Relaxed structures: P-3m1 Sb2Te(0001) on P63/mmc AuSn(0001)

1 cell of Sb2Te(0001) on 1 of AuSn(0001), with [1-210] along [11-20]; the film is strained by +0.4% and +0.4% in the plane and −0.5% along its normal. The learned potential PET-MAD placed the film on the substrate, for up to three pairs of terminations. DFT then relaxed up to 6 Å on each side of the interface, with the rest of the substrate held and the rest of the film rigid, and the same atoms of each slab alone.

The strained slab of P-3m1 Sb2Te(0001) alone (6 Sb and 3 Te atoms), relaxed in r2SCAN+rVV10:
9
Lattice="4.3343 0 0 -2.1671 3.7536 0 0 0 28.8" pbc="T T F"
Sb -0.096 2.518 6.812
Sb 2.074 1.265 8.33
Sb 2.112 3.743 10.662
Sb -0.051 2.489 12.174
Te 2.116 1.238 14.713
Sb 2.116 3.741 16.396
Te -0.053 2.491 18.307
Sb 2.114 1.244 20.262
Te 2.115 3.742 21.931

The interface (5 Au, 6 Sb, 5 Sn and 3 Te atoms), relaxed in r2SCAN+rVV10:
19
Lattice="4.3343 0 0 -2.1671 3.7536 0 0 0 43.2" pbc="T T F"
Sn 2.16 1.251 7.02
Au 4.328 0 8.206
Sn -0.003 2.502 9.654
Au 2.165 3.753 11.084
Sn 2.167 1.251 12.492
Au 0 0 13.889
Sn -0.021 2.512 15.346
Au 4.327 0 16.681
Sn 2.175 1.238 18.057
Au -2.153 3.73 19.475
Te -0.001 2.481 21.084
Sb 2.192 1.217 22.894
Te 2.151 3.737 24.793
Sb -0.011 2.484 26.748
Te 2.156 1.233 28.431
Sb 2.156 3.735 30.97
Sb -0.011 2.479 32.474
Sb 2.152 1.242 34.767
Sb 2.156 3.741 36.274

The strained slab of P-3m1 Sb2Te(0001) alone (6 Sb and 3 Te atoms), relaxed in r2SCAN+rVV10:
9
Lattice="4.3343 0 0 -2.1671 3.7536 0 0 0 28.8" pbc="T T F"
Te 0.012 2.471 6.838
Sb 2.21 1.202 8.502
Te 2.18 3.721 10.459
Sb 0.027 2.46 12.407
Te 2.194 1.209 14.09
Sb -2.14 3.711 16.629
Sb 0.027 2.456 18.133
Sb 2.19 1.218 20.426
Sb -2.14 3.717 21.933

The interface (5 Au, 6 Sb, 5 Sn and 3 Te atoms), relaxed in r2SCAN+rVV10:
19
Lattice="4.3343 0 0 -2.1671 3.7536 0 0 0 43.2" pbc="T T F"
Au 2.161 3.743 6.743
Sn 2.163 1.244 7.915
Au 0.003 0.003 9.553
Sn 0.002 2.504 10.912
Au 0 0 12.352
Sn 2.167 1.251 13.748
Au 4.321 0.004 15.135
Sn -0.039 2.516 16.534
Au 4.309 0.001 17.966
Sn 2.163 1.241 19.225
Sb -0.006 2.475 21.384
Sb 2.153 3.733 22.94
Sb 2.141 1.229 25.188
Sb -0.038 2.489 26.721
Te 2.13 3.74 29.26
Sb 2.13 1.237 30.943
Te -0.037 2.49 32.853
Sb 2.134 3.744 34.809
Te 2.13 1.238 36.478
